Relaxed structures: Im-3m Na(111) on Pm-3m YPt3(111)

1 cell of Na(111) on 1 of YPt3(111), with [01-1] along [10-1]; the film is strained by −2.3% and −2.3% in the plane and +1.8% along its normal. The learned potential PET-MAD placed the film on the substrate, for up to three pairs of terminations. DFT then relaxed up to 6 Å on each side of the interface, with the rest of the substrate held and the rest of the film rigid, and the same atoms of each slab alone.

The interface (Na10Pt15Y5), relaxed in r2SCAN+rVV10:
30
Lattice="5.7816 0 0 -2.8908 5.007 0 0 0 35.84" pbc="T T F"
Y -0.003 3.342 6.794
Pt 1.435 0.833 7.021
Pt 4.347 0.832 7.021
Pt 2.889 3.358 7.022
Y 0 0.002 9.334
Pt -1.427 2.518 9.326
Pt 1.426 2.517 9.326
Pt 0 4.988 9.326
Pt 0 1.669 11.676
Y 2.891 1.669 11.676
Pt -1.445 4.173 11.676
Pt 1.445 4.173 11.676
Pt 1.435 0.83 14.027
Pt 4.35 0.826 14.027
Y -0.003 3.339 14.045
Pt 2.889 3.347 14.027
Pt 2.901 0.004 16.366
Pt 1.454 2.497 16.364
Pt 4.337 2.492 16.366
Y -2.881 5.001 16.431
Na 2.896 1.667 18.693
Na 0.006 3.336 18.786
Na -0.004 0.012 20.521
Na 2.883 1.684 22.072
Na -0.009 3.355 22.901
Na -0.01 0.021 24.288
Na 2.88 1.69 25.561
Na -0.011 3.358 26.848
Na -0.013 0.023 27.843
Na 2.885 1.698 29.12

The strained slab of Im-3m Na(111) alone (Na10), relaxed in r2SCAN+rVV10:
10
Lattice="5.7816 0 0 -2.8908 5.007 0 0 0 24" pbc="T T F"
Na 2.864 1.703 6.601
Na -0.028 3.372 7.971
Na 5.753 0.033 8.886
Na 2.868 1.701 10.183
Na -0.026 3.371 11.52
Na 5.762 0.031 12.567
Na 2.87 1.7 13.84
Na -0.021 3.368 15.127
Na 5.759 0.033 16.123
Na 2.876 1.707 17.399
